Relaxed structures: R-3c Ti2O3(0001) on P-4m2 CdZnTe2(100) [zincblende (110)]

5 cells of Ti2O3(0001) on 4 of CdZnTe2(100), with [10-10] along [010]; the film is strained by +0.5% and +0.3% in the plane and −0.4% along its normal. The learned potential PET-MAD placed the film on the substrate, for up to three pairs of terminations. DFT then relaxed up to 6 Å on each side of the interface, with the rest of the substrate held and the rest of the film rigid, and the same atoms of each slab alone.

The interface (20 Cd, 90 O, 40 Te, 60 Ti and 20 Zn atoms), relaxed in r2SCAN+rVV10:
230
Lattice="-8.861 0 0 -4.4305 -12.7613 0 0 0 50.4" pbc="T T F"
Te -8.863 -11.117 7.606
Te -4.432 -11.117 7.606
Te -8.863 -4.736 7.606
Te -4.432 -4.736 7.606
Zn -11.08 -9.983 8.395
Zn -6.649 -9.983 8.395
Zn -6.649 -3.603 8.395
Zn -2.219 -3.603 8.395
Cd -8.86 -12.674 9.95
Cd -4.429 -12.674 9.95
Cd -8.86 -6.293 9.95
Cd -4.429 -6.293 9.95
Te -11.077 -8.044 10.119
Te -6.646 -8.044 10.119
Te -6.646 -1.663 10.119
Te -2.216 -1.663 10.119
Te -8.861 -11.034 12.274
Te -4.431 -11.034 12.274
Zn -11.076 -9.571 12.274
Zn -6.646 -9.571 12.274
Te -8.861 -4.653 12.274
Te -4.431 -4.653 12.274
Zn -6.646 -3.19 12.274
Zn -2.215 -3.19 12.274
Te -11.076 -8.108 14.49
Te -6.646 -8.108 14.49
Cd -8.861 -6.381 14.49
Cd -4.431 -6.381 14.49
Te -6.646 -1.727 14.49
Te -2.215 -1.727 14.49
Cd -4.431 0 14.49
Cd 0 0 14.49
Te -8.861 -11.034 16.705
Te -4.431 -11.034 16.705
Zn -11.076 -9.571 16.705
Zn -6.646 -9.571 16.705
Te -8.861 -4.653 16.705
Te -4.431 -4.653 16.705
Zn -6.646 -3.19 16.705
Zn -2.215 -3.19 16.705
Te -11.076 -8.108 18.92
Te -6.646 -8.108 18.92
Cd -8.861 -6.381 18.92
Cd -4.431 -6.381 18.92
Te -6.646 -1.727 18.92
Te -2.215 -1.727 18.92
Cd -4.431 0 18.92
Cd 0 0 18.92
Te -8.861 -11.034 21.136
Te -4.431 -11.034 21.136
Zn -11.076 -9.571 21.136
Zn -6.646 -9.571 21.136
Te -8.861 -4.653 21.136
Te -4.431 -4.653 21.136
Zn -6.646 -3.19 21.136
Zn -2.215 -3.19 21.136
Te -6.637 -8.108 23.334
Cd -8.87 -6.448 23.29
Te -2.221 -1.686 23.316
Cd -8.836 -12.69 23.397
Te -11.085 -8.152 23.378
Cd -4.433 -6.371 23.362
Te -6.602 -1.691 23.353
Cd -8.848 -0.002 23.353
Te -8.794 -4.674 25.426
Zn -2.101 -3.216 25.457
Te -4.445 -11.005 25.563
Zn -11.006 -9.705 25.553
Zn -6.595 -9.471 25.605
Te -4.385 -4.62 25.563
Zn -6.645 -3.181 25.576
Te -8.731 -11.081 25.732
Cd -4.344 -6.75 27.358
Cd -4.301 -0.59 27.45
Te -6.942 -7.616 27.646
Te -6.943 -1.432 27.615
Te -10.879 -8.195 27.716
Cd -5.274 -12.243 27.946
Te -2.113 -2.208 27.868
Cd -9.552 -5.479 28.048
Ti -6.38 -6.844 30.235
Ti -1.854 -4.127 30.215
Ti -10.807 -9.245 30.289
Ti -6.361 -1.676 30.277
Ti -6.305 -11.82 30.449
O -10.732 -10.998 30.839
O -4.9 -5.883 30.782
O -4.86 -0.744 30.844
O -7.905 -10.999 30.86
O -9.332 -8.387 30.947
O -7.862 -5.978 30.889
O -10.737 -5.851 30.949
O -6.324 -3.389 30.893
O -3.469 -3.386 30.899
O -9.286 -3.264 30.928
O -7.852 -0.847 30.933
O -4.826 -10.919 30.99
O -6.278 -8.496 30.992
O -3.447 -8.468 30.96
O -1.857 -0.808 30.997
Ti -12.204 -11.866 31.925
Ti -7.844 -9.302 31.927
Ti -3.402 -6.681 31.894
Ti -7.839 -4.24 31.905
Ti -3.414 -1.665 31.903
Ti -4.841 -4.258 32.038
Ti -9.33 -11.855 32.063
Ti -9.314 -6.703 32.127
Ti -4.863 -9.281 32.174
Ti -9.26 -1.627 32.162
O -6.396 -4.984 33.134
O -4.793 -2.488 33.141
O -4.773 -12.673 33.198
O -10.818 -12.637 33.185
O -12.262 -10.226 33.183
O -9.223 -10.155 33.165
O -6.406 -10.091 33.182
O -7.873 -7.667 33.173
O -4.778 -7.56 33.175
O -10.853 -7.529 33.169
O -3.439 -5.111 33.197
O -9.21 -5.021 33.196
O -7.845 -2.577 33.172
O -1.969 -2.432 33.159
O -3.435 -0.019 33.151
Ti -10.768 -9.287 34.147
Ti -6.319 -1.643 34.147
Ti -6.36 -11.859 34.156
Ti -6.351 -6.738 34.15
Ti -1.922 -4.188 34.156
Ti -12.252 -11.854 34.487
Ti -7.827 -9.295 34.468
Ti -3.389 -6.738 34.478
Ti -7.818 -4.192 34.467
Ti -3.401 -1.638 34.452
O -7.741 -11.045 35.444
O -4.952 -11.049 35.446
O -10.775 -10.902 35.445
O -9.383 -8.496 35.446
O -3.311 -8.493 35.444
O -6.345 -8.349 35.445
O -7.741 -5.941 35.444
O -4.952 -5.944 35.446
O -10.775 -5.797 35.445
O -9.383 -3.392 35.446
O -3.311 -3.388 35.444
O -6.345 -3.245 35.445
O -7.741 -0.836 35.444
O -4.952 -0.84 35.446
O -1.914 -0.693 35.445
Ti -9.3 -11.847 36.433
Ti -4.87 -9.295 36.433
Ti -9.3 -6.742 36.433
Ti -4.87 -4.19 36.433
Ti -9.3 -1.638 36.433
Ti -6.347 -11.845 36.745
Ti -10.778 -9.293 36.745
Ti -6.347 -6.74 36.745
Ti -1.917 -4.188 36.745
Ti -6.347 -1.636 36.745
O -7.91 -12.65 37.73
O -10.694 -12.649 37.733
O -9.301 -10.239 37.73
O -12.34 -10.098 37.73
O -6.263 -10.097 37.733
O -4.871 -7.687 37.73
O -10.694 -7.544 37.733
O -7.91 -7.546 37.73
O -9.301 -5.135 37.73
O -6.263 -4.992 37.733
O -3.479 -4.994 37.73
O -4.871 -2.582 37.73
O -7.91 -2.442 37.73
O -1.833 -2.44 37.733
O -0.44 -0.03 37.73
Ti -12.255 -11.846 38.74
Ti -7.824 -9.293 38.74
Ti -3.394 -6.741 38.74
Ti -7.824 -4.189 38.74
Ti -3.394 -1.637 38.74
Ti -9.3 -11.844 39.016
Ti -4.87 -9.292 39.016
Ti -9.3 -6.74 39.016
Ti -4.87 -4.188 39.016
Ti -9.3 -1.635 39.016
O -4.84 -11.053 40.028
O -10.837 -10.999 40.029
O -7.788 -10.944 40.025
O -9.271 -8.501 40.028
O -6.407 -8.446 40.029
O -3.358 -8.392 40.025
O -10.837 -5.894 40.029
O -4.84 -5.949 40.028
O -7.788 -5.84 40.025
O -9.271 -3.397 40.028
O -6.407 -3.342 40.029
O -3.358 -3.288 40.025
O -4.84 -0.844 40.028
O -1.976 -0.79 40.029
O -7.788 -0.736 40.025
Ti -6.346 -11.845 41.118
Ti -10.776 -9.293 41.118
Ti -6.346 -6.74 41.118
Ti -1.915 -4.188 41.118
Ti -6.346 -1.636 41.118
Ti -12.252 -11.848 41.26
Ti -7.822 -9.296 41.26
Ti -3.391 -6.744 41.26
Ti -7.822 -4.191 41.26
Ti -3.391 -1.639 41.26
O -7.767 -12.674 42.288
O -4.924 -12.654 42.295
O -6.357 -10.209 42.297
O -12.197 -10.122 42.288
O -9.354 -10.102 42.295
O -10.788 -7.657 42.297
O -7.767 -7.57 42.288
O -4.924 -7.55 42.295
O -6.357 -5.105 42.297
O -9.354 -4.997 42.295
O -3.336 -5.017 42.288
O -1.927 -2.552 42.297
O -7.767 -2.465 42.288
O -4.924 -2.445 42.295
O -6.357 0 42.297
Ti -9.303 -11.846 42.777
Ti -4.872 -9.293 42.777
Ti -9.303 -6.741 42.777
Ti -4.872 -4.189 42.777
Ti -9.303 -1.637 42.777

The strained slab of R-3c Ti2O3(0001) alone (90 O and 60 Ti atoms), relaxed in r2SCAN+rVV10:
150
Lattice="-8.861 0 0 -4.4305 -12.7613 0 0 0 25.6" pbc="T T F"
Ti -6.324 -11.845 6.614
Ti -10.755 -9.292 6.614
Ti -6.324 -6.74 6.614
Ti -1.894 -4.188 6.614
Ti -6.324 -1.636 6.614
O -10.713 -11.059 7.102
O -7.881 -11.007 7.099
O -4.815 -10.925 7.106
O -6.282 -8.506 7.102
O -3.45 -8.454 7.099
O -9.245 -8.373 7.106
O -10.713 -5.954 7.102
O -7.881 -5.902 7.099
O -4.815 -5.821 7.106
O -6.282 -3.402 7.102
O -9.245 -3.269 7.106
O -3.451 -3.35 7.099
O -7.881 -0.797 7.099
O -1.852 -0.85 7.102
O -4.815 -0.717 7.107
Ti -12.235 -11.85 8.133
Ti -7.804 -9.298 8.133
Ti -3.374 -6.746 8.133
Ti -7.804 -4.194 8.133
Ti -3.374 -1.641 8.133
Ti -9.28 -11.841 8.31
Ti -4.849 -9.289 8.31
Ti -9.28 -6.737 8.31
Ti -4.849 -4.184 8.31
Ti -9.28 -1.632 8.31
O -4.773 -12.687 9.388
O -10.805 -12.631 9.385
O -12.266 -10.21 9.382
O -9.204 -10.135 9.388
O -6.374 -10.079 9.385
O -7.836 -7.657 9.382
O -4.773 -7.583 9.388
O -10.805 -7.526 9.385
O -3.405 -5.105 9.382
O -9.204 -5.03 9.388
O -6.374 -4.974 9.385
O -7.836 -2.553 9.382
O -4.773 -2.478 9.388
O -1.944 -2.422 9.385
O -3.405 -0.001 9.382
Ti -6.328 -11.843 10.362
Ti -10.758 -9.29 10.362
Ti -6.328 -6.738 10.362
Ti -1.897 -4.186 10.362
Ti -6.328 -1.633 10.362
Ti -12.238 -11.843 10.681
Ti -7.808 -9.291 10.681
Ti -3.377 -6.739 10.681
Ti -7.808 -4.186 10.681
Ti -3.377 -1.634 10.681
O -7.725 -11.04 11.657
O -4.936 -11.044 11.658
O -10.759 -10.897 11.657
O -9.367 -8.492 11.658
O -3.295 -8.488 11.657
O -6.329 -8.344 11.657
O -7.725 -5.936 11.657
O -4.936 -5.939 11.658
O -10.759 -5.792 11.657
O -9.367 -3.387 11.658
O -3.295 -3.383 11.657
O -6.329 -3.24 11.657
O -7.725 -0.831 11.657
O -4.936 -0.835 11.658
O -1.898 -0.688 11.657
Ti -9.284 -11.842 12.645
Ti -4.854 -9.29 12.645
Ti -9.284 -6.737 12.645
Ti -4.854 -4.185 12.645
Ti -9.284 -1.633 12.645
Ti -6.331 -11.84 12.957
Ti -10.761 -9.287 12.957
Ti -6.331 -6.735 12.957
Ti -1.9 -4.183 12.957
Ti -6.331 -1.631 12.957
O -10.677 -12.644 13.945
O -7.893 -12.646 13.942
O -9.285 -10.234 13.942
O -12.324 -10.093 13.942
O -6.247 -10.091 13.945
O -4.854 -7.682 13.942
O -10.677 -7.539 13.945
O -7.893 -7.541 13.942
O -9.285 -5.13 13.942
O -6.247 -4.987 13.945
O -3.463 -4.989 13.942
O -4.854 -2.577 13.942
O -7.893 -2.437 13.942
O -1.816 -2.435 13.945
O -0.424 -0.025 13.942
Ti -12.239 -11.841 14.952
Ti -7.808 -9.288 14.952
Ti -3.378 -6.736 14.952
Ti -7.808 -4.184 14.952
Ti -3.378 -1.632 14.952
Ti -9.284 -11.839 15.228
Ti -4.854 -9.287 15.228
Ti -9.284 -6.735 15.228
Ti -4.854 -4.183 15.228
Ti -9.284 -1.63 15.228
O -10.821 -10.994 16.241
O -4.824 -11.048 16.24
O -7.772 -10.94 16.238
O -9.255 -8.496 16.24
O -6.391 -8.441 16.241
O -3.341 -8.387 16.238
O -10.821 -5.889 16.241
O -4.824 -5.944 16.24
O -7.772 -5.835 16.238
O -9.255 -3.392 16.24
O -6.391 -3.337 16.241
O -3.341 -3.283 16.238
O -4.824 -0.839 16.24
O -1.96 -0.785 16.241
O -7.772 -0.731 16.238
Ti -6.33 -11.84 17.33
Ti -10.76 -9.288 17.33
Ti -6.33 -6.736 17.33
Ti -1.899 -4.183 17.33
Ti -6.33 -1.631 17.33
Ti -12.236 -11.843 17.472
Ti -7.805 -9.291 17.472
Ti -3.375 -6.739 17.472
Ti -7.805 -4.186 17.472
Ti -3.375 -1.634 17.472
O -10.772 -12.756 18.509
O -7.75 -12.669 18.501
O -4.907 -12.649 18.507
O -6.341 -10.204 18.509
O -12.181 -10.117 18.501
O -9.338 -10.097 18.507
O -10.772 -7.652 18.509
O -7.75 -7.565 18.501
O -4.907 -7.545 18.507
O -6.341 -5.1 18.509
O -9.338 -4.992 18.507
O -3.32 -5.012 18.501
O -7.75 -2.46 18.501
O -1.911 -2.547 18.509
O -4.907 -2.44 18.507
Ti -9.287 -11.841 18.989
Ti -4.856 -9.288 18.989
Ti -9.287 -6.736 18.989
Ti -4.856 -4.184 18.989
Ti -9.287 -1.632 18.989

The interface (20 Cd, 90 O, 40 Te, 60 Ti and 20 Zn atoms), relaxed in r2SCAN+rVV10:
230
Lattice="-8.861 0 0 -4.4305 -12.7613 0 0 0 50.4" pbc="T T F"
Te -11.08 -8.296 7.646
Te -6.65 -8.296 7.646
Te -6.65 -1.916 7.646
Te -2.219 -1.916 7.646
Cd -8.865 -6.842 8.365
Cd -4.434 -6.842 8.365
Cd -8.865 -0.461 8.365
Cd -4.434 -0.461 8.365
Te -8.864 -11.014 10.011
Te -4.434 -11.014 10.011
Zn -11.079 -9.532 9.952
Zn -6.648 -9.532 9.952
Te -8.864 -4.633 10.011
Te -4.434 -4.633 10.011
Zn -6.648 -3.151 9.952
Zn -2.218 -3.151 9.952
Te -11.076 -8.108 12.216
Te -6.646 -8.108 12.216
Cd -8.861 -6.381 12.216
Cd -4.431 -6.381 12.216
Te -6.646 -1.727 12.216
Te -2.215 -1.727 12.216
Cd -4.431 0 12.216
Cd 0 0 12.216
Te -8.861 -11.034 14.431
Te -4.431 -11.034 14.431
Zn -11.076 -9.571 14.431
Zn -6.646 -9.571 14.431
Te -8.861 -4.653 14.431
Te -4.431 -4.653 14.431
Zn -6.646 -3.19 14.431
Zn -2.215 -3.19 14.431
Te -11.076 -8.108 16.646
Te -6.646 -8.108 16.646
Cd -8.861 -6.381 16.646
Cd -4.431 -6.381 16.646
Te -6.646 -1.727 16.646
Te -2.215 -1.727 16.646
Cd -4.431 0 16.646
Cd 0 0 16.646
Te -8.861 -11.034 18.861
Te -4.431 -11.034 18.861
Zn -11.076 -9.571 18.861
Zn -6.646 -9.571 18.861
Te -8.861 -4.653 18.861
Te -4.431 -4.653 18.861
Zn -6.646 -3.19 18.861
Zn -2.215 -3.19 18.861
Te -11.076 -8.108 21.076
Te -6.646 -8.108 21.076
Cd -8.861 -6.381 21.076
Cd -4.431 -6.381 21.076
Te -6.646 -1.727 21.076
Te -2.215 -1.727 21.076
Cd -4.431 0 21.076
Cd 0 0 21.076
Te -8.868 -11.006 23.242
Zn -6.608 -9.63 23.237
Zn -11.102 -9.588 23.255
Te -8.87 -4.676 23.338
Te -4.444 -4.691 23.313
Zn -6.655 -3.195 23.287
Zn -2.234 -3.222 23.271
Te -4.405 -11.123 23.378
Te -6.68 -8.167 25.434
Cd -8.728 -12.597 25.5
Te -11.02 -8.128 25.472
Cd -4.443 -6.509 25.464
Te -6.461 -1.751 25.513
Te -2.236 -1.717 25.453
Cd -8.796 -6.365 25.623
Cd -8.785 -0.153 25.649
Zn -11.173 -10.11 27.152
Zn -6.457 -3.76 27.241
Te -8.925 -4.333 27.635
Te -4.677 -10.991 27.726
Zn -7.104 -9.183 27.848
Te -4.241 -4.994 27.808
Zn -3.241 -2.302 27.86
Te -9.107 -11.346 27.97
Ti -8.269 -9.202 30.191
Ti -3.96 -6.541 30.229
Ti -12.783 -11.722 30.274
Ti -8.361 -4.126 30.274
Ti -3.873 -1.498 30.29
O -9.831 -8.369 30.746
O -3.885 -8.308 30.805
O -6.872 -3.181 30.824
O -8.301 -0.704 30.833
O -5.417 -10.927 30.949
O -11.295 -10.83 30.864
O -8.295 -5.821 30.919
O -5.467 -5.823 30.949
O -2.46 -5.713 30.88
O -9.863 -3.284 30.903
O -3.857 -3.209 30.936
O -5.451 -0.704 30.863
O -2.409 -0.603 30.908
O -8.238 -10.883 30.998
O -6.878 -8.286 30.982
Ti -9.858 -6.676 31.85
Ti -9.812 -11.73 31.877
Ti -5.355 -9.179 31.898
Ti -5.397 -4.053 31.891
Ti -0.938 -1.549 31.886
Ti -11.278 -9.116 32.009
Ti -6.861 -1.539 32.045
Ti -6.853 -11.717 32.135
Ti -6.895 -6.636 32.123
Ti -2.426 -4.085 32.125
O -5.403 -12.669 33.143
O -11.22 -12.576 33.116
O -8.4 -12.523 33.142
O -9.865 -10.093 33.114
O -3.947 -9.949 33.138
O -11.218 -7.467 33.148
O -8.431 -7.419 33.146
O -9.842 -5.02 33.137
O -6.79 -4.907 33.143
O -3.977 -4.862 33.146
O -8.386 -2.306 33.136
O -6.763 -10.015 33.178
O -5.42 -7.548 33.151
O -5.435 -2.446 33.151
O -2.345 -2.358 33.155
Ti -12.762 -11.713 34.112
Ti -8.354 -9.184 34.122
Ti -3.916 -6.629 34.122
Ti -8.345 -4.073 34.123
Ti -3.919 -1.522 34.126
Ti -9.832 -11.726 34.423
Ti -5.385 -9.182 34.449
Ti -9.831 -6.627 34.44
Ti -5.395 -4.071 34.446
Ti -0.958 -1.526 34.444
O -11.384 -10.932 35.416
O -5.312 -10.929 35.414
O -8.346 -10.785 35.415
O -9.742 -8.377 35.414
O -6.953 -8.38 35.416
O -3.915 -8.233 35.415
O -5.312 -5.824 35.414
O -2.523 -5.828 35.416
O -8.346 -5.681 35.415
O -9.742 -3.272 35.414
O -6.953 -3.276 35.416
O -3.915 -3.128 35.415
O -5.312 -0.72 35.414
O -2.523 -0.723 35.416
O -8.346 -0.576 35.415
Ti -6.871 -11.73 36.403
Ti -11.301 -9.178 36.403
Ti -6.871 -6.626 36.403
Ti -2.44 -4.074 36.403
Ti -6.871 -1.522 36.403
Ti -12.779 -11.728 36.715
Ti -8.348 -9.176 36.715
Ti -3.918 -6.624 36.715
Ti -8.348 -4.072 36.715
Ti -3.918 -1.519 36.715
O -11.302 -12.675 37.7
O -8.264 -12.532 37.703
O -5.48 -12.534 37.7
O -6.872 -10.123 37.7
O -9.911 -9.982 37.7
O -3.834 -9.98 37.703
O -11.302 -7.57 37.7
O -8.264 -7.428 37.703
O -5.48 -7.43 37.7
O -6.872 -5.018 37.7
O -9.911 -4.877 37.7
O -3.834 -4.876 37.703
O -2.441 -2.466 37.7
O -8.264 -2.323 37.703
O -5.48 -2.325 37.7
Ti -9.825 -11.729 38.71
Ti -5.395 -9.177 38.71
Ti -9.825 -6.625 38.71
Ti -5.395 -4.072 38.71
Ti -0.964 -1.52 38.71
Ti -6.871 -11.728 38.986
Ti -11.301 -9.176 38.986
Ti -6.871 -6.623 38.986
Ti -2.44 -4.071 38.986
Ti -6.871 -1.519 38.986
O -11.272 -10.937 39.998
O -8.408 -10.882 39.999
O -5.359 -10.828 39.995
O -6.841 -8.385 39.998
O -9.789 -8.276 39.995
O -3.977 -8.33 39.999
O -8.408 -5.778 39.999
O -2.411 -5.832 39.998
O -5.359 -5.724 39.995
O -6.841 -3.28 39.998
O -9.789 -3.171 39.995
O -3.977 -3.225 39.999
O -8.408 -0.673 39.999
O -2.411 -0.728 39.998
O -5.359 -0.619 39.995
Ti -12.777 -11.729 41.088
Ti -8.347 -9.176 41.088
Ti -3.916 -6.624 41.088
Ti -8.347 -4.072 41.088
Ti -3.916 -1.52 41.088
Ti -9.823 -11.732 41.23
Ti -5.392 -9.18 41.23
Ti -9.823 -6.627 41.23
Ti -5.392 -4.075 41.23
Ti -0.962 -1.523 41.23
O -8.358 -12.645 42.267
O -5.337 -12.558 42.259
O -11.355 -12.538 42.265
O -3.928 -10.093 42.267
O -9.768 -10.005 42.259
O -6.925 -9.986 42.265
O -8.358 -7.54 42.267
O -5.337 -7.453 42.259
O -11.355 -7.433 42.265
O -3.928 -4.988 42.267
O -9.768 -4.901 42.259
O -6.925 -4.881 42.265
O -8.358 -2.436 42.267
O -5.337 -2.349 42.259
O -2.494 -2.329 42.265
Ti -6.873 -11.729 42.748
Ti -11.304 -9.177 42.748
Ti -6.873 -6.625 42.748
Ti -2.443 -4.072 42.748
Ti -6.873 -1.52 42.748
